Relaxed crystal structures

Zr36Pb12SiO11 (P2/m), no spin, relaxed in r2SCAN:
{"group": "P2/m", "cell": {"a": 9.101, "b": 10.873, "c": 11.521, "beta": 91.18}, "sites": [["Si", "1a", 0, 0, 0], ["O", "2i", 0, 0.3324, 0], ["O", "1d", 0.5, 0, 0], ["O", "2j", 0.5, 0.3347, 0], ["O", "1f", 0, 0.5, 0.5], ["O", "2k", 0, 0.1671, 0.5], ["O", "1h", 0.5, 0.5, 0.5], ["O", "2l", 0.5, 0.1643, 0.5], ["Zr", "2m", 0.2723, 0, 0.0519], ["Zr", "4o", 0.255, 0.3366, 0.0418], ["Zr", "2n", 0.2501, 0.5, 0.5375], ["Zr", "4o", 0.2518, 0.1666, 0.5447], ["Zr", "2m", 0.0424, 0, 0.3784], ["Zr", "4o", 0.0327, 0.3324, 0.3768], ["Zr", "2m", 0.4569, 0, 0.3739], ["Zr", "4o", 0.4586, 0.3337, 0.3772], ["Zr", "2n", 0.0453, 0.5, 0.8783], ["Zr", "4o", 0.0501, 0.183, 0.8669], ["Zr", "2n", 0.4743, 0.5, 0.8745], ["Zr", "4o", 0.4643, 0.1701, 0.8734], ["Pb", "2m", 0.2518, 0, 0.7538], ["Pb", "4o", 0.2593, 0.3399, 0.7479], ["Pb", "2n", 0.2418, 0.5, 0.254], ["Pb", "4o", 0.2441, 0.1694, 0.2527]]}

Zr36Pb12O11N (P2/m), no spin, relaxed in r2SCAN:
{"group": "P2/m", "cell": {"a": 9.012, "b": 10.756, "c": 11.564, "beta": 90.07}, "sites": [["N", "1a", 0, 0, 0], ["O", "2i", 0, 0.3298, 0], ["O", "1d", 0.5, 0, 0], ["O", "2j", 0.5, 0.334, 0], ["O", "1f", 0, 0.5, 0.5], ["O", "2k", 0, 0.167, 0.5], ["O", "1h", 0.5, 0.5, 0.5], ["O", "2l", 0.5, 0.1665, 0.5], ["Zr", "2m", 0.2482, 0, 0.0421], ["Zr", "4o", 0.2498, 0.3337, 0.042], ["Zr", "2n", 0.2506, 0.5, 0.5422], ["Zr", "4o", 0.2503, 0.1673, 0.5417], ["Zr", "2m", 0.0396, 0, 0.3765], ["Zr", "4o", 0.0396, 0.3336, 0.3763], ["Zr", "2m", 0.461, 0, 0.3757], ["Zr", "4o", 0.4619, 0.3335, 0.3751], ["Zr", "2n", 0.0385, 0.5, 0.8765], ["Zr", "4o", 0.0397, 0.1628, 0.8762], ["Zr", "2n", 0.461, 0.5, 0.8746], ["Zr", "4o", 0.4598, 0.1671, 0.8758], ["Pb", "2m", 0.2508, 0, 0.7492], ["Pb", "4o", 0.2487, 0.3333, 0.7511], ["Pb", "2n", 0.2503, 0.5, 0.2512], ["Pb", "4o", 0.2497, 0.1668, 0.2508]]}

Zr36Pb12SiO12 (P1), no spin, relaxed in r2SCAN:
{"group": "P1", "cell": {"a": 9.119, "b": 10.793, "c": 11.648, "alpha": 89.94, "beta": 90.87, "gamma": 89.89}, "sites": [["Si", "1a", -0.0095, -0.0013, 0.0014], ["O", "1a", 0.265, 0.1732, 0.9587], ["O", "1a", -0.0004, 0.3288, 0.0023], ["O", "1a", -0.0028, 0.667, -0.0013], ["O", "1a", 0.4908, 0.0075, 0.0033], ["O", "1a", 0.4941, 0.3295, 0.0035], ["O", "1a", 0.498, 0.6655, -0.0009], ["O", "1a", 0, 0.4991, 0.5], ["O", "1a", 0.0009, 0.1683, 0.4985], ["O", "1a", 0.0001, 0.8327, 0.4999], ["O", "1a", 0.5008, 0.4996, 0.5], ["O", "1a", 0.5028, 0.1649, 0.4981], ["O", "1a", 0.5009, 0.8359, 0.5002], ["Zr", "1a", 0.2623, 0.0002, 0.0528], ["Zr", "1a", 0.7208, 0.0038, 0.9494], ["Zr", "1a", 0.2501, 0.3411, 0.0508], ["Zr", "1a", 0.2521, 0.6645, 0.0369], ["Zr", "1a", 0.7431, 0.3328, 0.9605], ["Zr", "1a", 0.7435, 0.663, 0.9582], ["Zr", "1a", 0.2501, 0.5024, 0.5331], ["Zr", "1a", 0.7503, 0.5003, 0.4662], ["Zr", "1a", 0.2518, 0.1668, 0.5387], ["Zr", "1a", 0.2513, 0.831, 0.5398], ["Zr", "1a", 0.7504, 0.1666, 0.452], ["Zr", "1a", 0.7492, 0.8331, 0.459], ["Zr", "1a", 0.0394, 0, 0.3771], ["Zr", "1a", 0.9596, -0.0003, 0.6191], ["Zr", "1a", 0.0349, 0.3348, 0.3738], ["Zr", "1a", 0.0269, 0.668, 0.3795], ["Zr", "1a", 0.9651, 0.3315, 0.6207], ["Zr", "1a", 0.9672, 0.6667, 0.6237], ["Zr", "1a", 0.4563, -0.0003, 0.3732], ["Zr", "1a", 0.5454, 0.0017, 0.6242], ["Zr", "1a", 0.4558, 0.3349, 0.3737], ["Zr", "1a", 0.4629, 0.6668, 0.3804], ["Zr", "1a", 0.5449, 0.3311, 0.6212], ["Zr", "1a", 0.5421, 0.6663, 0.6225], ["Zr", "1a", 0.046, 0.4969, 0.8781], ["Zr", "1a", 0.9563, 0.5003, 0.1215], ["Zr", "1a", 0.0532, 0.1788, 0.8674], ["Zr", "1a", 0.0504, 0.8194, 0.866], ["Zr", "1a", 0.9408, 0.181, 0.1371], ["Zr", "1a", 0.9519, 0.814, 0.1338], ["Zr", "1a", 0.4699, 0.4959, 0.8767], ["Zr", "1a", 0.5246, 0.5024, 0.1252], ["Zr", "1a", 0.4609, 0.1705, 0.8615], ["Zr", "1a", 0.4612, 0.8329, 0.8749], ["Zr", "1a", 0.5461, 0.1704, 0.133], ["Zr", "1a", 0.5327, 0.8297, 0.1252], ["Pb", "1a", 0.2522, -0.0047, 0.7416], ["Pb", "1a", 0.7467, -0.0052, 0.2483], ["Pb", "1a", 0.2572, 0.3425, 0.7373], ["Pb", "1a", 0.2599, 0.6597, 0.7471], ["Pb", "1a", 0.7409, 0.3446, 0.2549], ["Pb", "1a", 0.7392, 0.6605, 0.2535], ["Pb", "1a", 0.2422, 0.5071, 0.2552], ["Pb", "1a", 0.7569, 0.4989, 0.7488], ["Pb", "1a", 0.2438, 0.1683, 0.2527], ["Pb", "1a", 0.2441, 0.8281, 0.2537], ["Pb", "1a", 0.7586, 0.1684, 0.7475], ["Pb", "1a", 0.7555, 0.8315, 0.7494]]}

Zr48BO23 (P-31m), no spin, relaxed in r2SCAN:
{"group": "P-31m", "cell": {"a": 11.287, "c": 10.436}, "sites": [["B", "1a", 0, 0, 0], ["O", "1b", 0, 0, 0.5], ["O", "3f", 0.5, 0, 0], ["O", "3g", 0.5, 0, 0.5], ["O", "4h", "1/3", "2/3", 0.25], ["O", "12l", 0.1647, 0.8301, 0.2516], ["Zr", "6k", 0.1722, 0, 0.1274], ["Zr", "6k", 0.6615, 0, 0.1257], ["Zr", "12l", 0.1675, 0.5002, 0.123], ["Zr", "6k", 0.1671, 0, 0.6224], ["Zr", "6k", 0.6647, 0, 0.6254], ["Zr", "12l", 0.1671, 0.5001, 0.6224]]}
